Relaxed structures from a DFT study of H2O adsorbed on a free monolayer of WS2

They can include metastable forms and reference structures, such as a clean host or a free molecule. Learned potentials proposed many of the starting structures, and made any amorphous part.

A slab (H2OS32W16), relaxed in r2SCAN+rVV10 with the first atom held:
51
Lattice="12.6823 0 0 -6.3411 10.9832 0 0 0 20" pbc="T T F"
S 1.585 0.915 5
S 4.754 0.915 4.999
S 7.927 0.915 4.999
S 11.097 0.915 5
S -0.001 3.661 5
S 3.17 3.661 5.001
S 6.341 3.662 5.002
S 9.511 3.662 5.001
S -1.586 6.406 4.999
S 1.584 6.406 4.999
S 4.756 6.407 5.002
S 7.926 6.406 4.999
S -3.172 9.153 4.999
S -0.001 9.152 4.999
S 3.17 9.153 4.998
S 6.341 9.152 5.001
W 0 1.83 6.563
W 3.17 1.83 6.563
W 6.341 1.828 6.56
W 9.511 1.831 6.562
W -1.586 4.576 6.563
W 1.584 4.576 6.563
W 4.754 4.575 6.563
W 7.927 4.579 6.564
W -3.172 7.321 6.56
W -0.001 7.322 6.561
W 3.168 7.323 6.56
W 6.344 7.322 6.564
W -4.756 10.068 6.562
W -1.586 10.067 6.561
W 1.585 10.068 6.561
W 4.755 10.067 6.562
S 1.585 0.915 8.125
S 4.755 0.914 8.124
S 7.926 0.914 8.124
S 11.096 0.915 8.124
S -0.001 3.661 8.125
S 3.169 3.66 8.126
S 6.342 3.657 8.121
S 9.511 3.661 8.126
S -1.587 6.407 8.124
S 1.584 6.407 8.124
S 4.752 6.409 8.121
S 7.929 6.409 8.127
S -3.171 9.151 8.124
S -0.001 9.152 8.123
S 3.169 9.153 8.124
S 6.341 9.153 8.126
H 6.223 4.569 10.771
H 5.479 5.89 10.771
O 6.294 5.479 11.075

A slab (H2OS32W16), relaxed in r2SCAN+rVV10 with the first atom held:
51
Lattice="12.6823 0 0 -6.3411 10.9832 0 0 0 20" pbc="T T F"
S 1.585 0.915 5
S 4.757 0.915 5.003
S 7.928 0.915 5
S 11.098 0.915 5.001
S 0 3.661 5.001
S 3.171 3.662 4.999
S 6.343 3.661 5
S 9.513 3.661 5.001
S -1.584 6.407 5.001
S 1.586 6.407 5
S 4.757 6.407 5
S 7.928 6.407 5
S -3.169 9.152 5.002
S 0.001 9.152 5
S 3.171 9.153 5
S 6.342 9.153 5
W 0.001 1.83 6.563
W 3.169 1.832 6.562
W 6.345 1.832 6.562
W 9.512 1.83 6.563
W -1.585 4.576 6.564
W 1.586 4.577 6.562
W 4.757 4.576 6.562
W 7.928 4.576 6.563
W -3.17 7.32 6.563
W 0.001 7.323 6.563
W 3.171 7.322 6.562
W 6.342 7.322 6.562
W -4.756 10.068 6.562
W -1.583 10.065 6.565
W 1.585 10.067 6.563
W 4.756 10.068 6.563
S 1.586 0.915 8.126
S 4.757 0.918 8.119
S 7.928 0.915 8.126
S 11.097 0.915 8.125
S 0.001 3.661 8.125
S 3.171 3.662 8.125
S 6.342 3.662 8.125
S 9.512 3.661 8.126
S -1.584 6.407 8.126
S 1.586 6.407 8.125
S 4.756 6.407 8.124
S 7.926 6.406 8.125
S -3.172 9.152 8.123
S 0.003 9.152 8.127
S 3.171 9.152 8.125
S 6.341 9.152 8.125
H -1.611 10.977 10.631
H -2.38 9.685 10.805
O -1.599 10.148 11.12

A slab (H2OS32W16), relaxed in r2SCAN+rVV10 with the first atom held:
51
Lattice="12.6823 0 0 -6.3411 10.9832 0 0 0 20" pbc="T T F"
S 1.585 0.915 5
S 4.755 0.915 5.001
S 7.926 0.915 5.001
S 11.098 0.915 5.003
S 0 3.66 5.003
S 3.171 3.661 5.002
S 6.341 3.661 5.002
S 9.511 3.661 5.001
S -1.586 6.407 5.001
S 1.585 6.406 5.002
S 4.756 6.406 5.002
S 7.926 6.406 5.002
S -3.171 9.152 5.001
S 0 9.152 5.001
S 3.17 9.152 5.001
S 6.341 9.152 5.001
W 0.003 1.828 6.566
W 3.169 1.829 6.564
W 6.34 1.83 6.564
W 9.51 1.83 6.563
W -1.587 4.577 6.563
W 1.587 4.577 6.564
W 4.756 4.576 6.565
W 7.926 4.576 6.564
W -3.171 7.322 6.564
W 0 7.322 6.564
W 3.171 7.322 6.564
W 6.341 7.322 6.564
W -4.756 10.069 6.563
W -1.586 10.067 6.563
W 1.585 10.067 6.564
W 4.756 10.065 6.564
S 1.587 0.913 8.128
S 4.755 0.915 8.126
S 7.925 0.915 8.126
S 11.096 0.914 8.123
S 0 3.662 8.124
S 3.171 3.659 8.127
S 6.341 3.66 8.127
S 9.511 3.66 8.126
S -1.586 6.407 8.126
S 1.585 6.407 8.127
S 4.756 6.407 8.127
S 7.926 6.407 8.126
S -3.171 9.153 8.126
S 0 9.152 8.126
S 3.17 9.152 8.126
S 6.342 9.153 8.127
H 11.855 1.401 10.791
H -0.084 2.722 10.812
O -0.017 1.81 11.109

A slab (H2OS32W16), relaxed in r2SCAN+rVV10 with the first atom held:
51
Lattice="12.6823 0 0 -6.3411 10.9832 0 0 0 20" pbc="T T F"
S 1.585 0.915 5
S 4.755 0.915 5.002
S 7.925 0.914 5.002
S 11.096 0.914 5.005
S 0 3.66 5
S 3.169 3.66 5.003
S 6.339 3.66 5.003
S 9.509 3.66 5.001
S -1.586 6.406 5
S 1.585 6.405 5.002
S 4.755 6.405 5.003
S 7.925 6.405 5.002
S 6.339 9.15 5.001
S -3.171 9.151 5
S 0 9.152 5.002
S 3.169 9.151 5.002
W 0.002 1.832 6.564
W 3.169 1.829 6.565
W 6.34 1.829 6.565
W 9.508 1.831 6.564
W -1.586 4.575 6.562
W 1.584 4.574 6.565
W 4.754 4.574 6.566
W 7.925 4.575 6.565
W -3.171 7.32 6.563
W -0.001 7.32 6.564
W 3.169 7.32 6.565
W 6.34 7.32 6.565
W -4.757 10.067 6.561
W -1.586 10.067 6.564
W 1.585 10.067 6.565
W 4.755 10.063 6.564
S 1.585 0.912 8.126
S 4.754 0.913 8.127
S 7.925 0.914 8.127
S 11.096 0.915 8.121
S -0.001 3.662 8.127
S 3.168 3.659 8.129
S 6.34 3.66 8.128
S 9.512 3.661 8.127
S -1.586 6.405 8.125
S 1.583 6.405 8.127
S 4.754 6.405 8.128
S 7.926 6.405 8.126
S -3.172 9.151 8.125
S -0.001 9.151 8.126
S 3.169 9.15 8.127
S 6.342 9.151 8.126
H -0.682 1.566 10.485
O -0.025 1.912 11.098
H 0.392 1.127 11.462
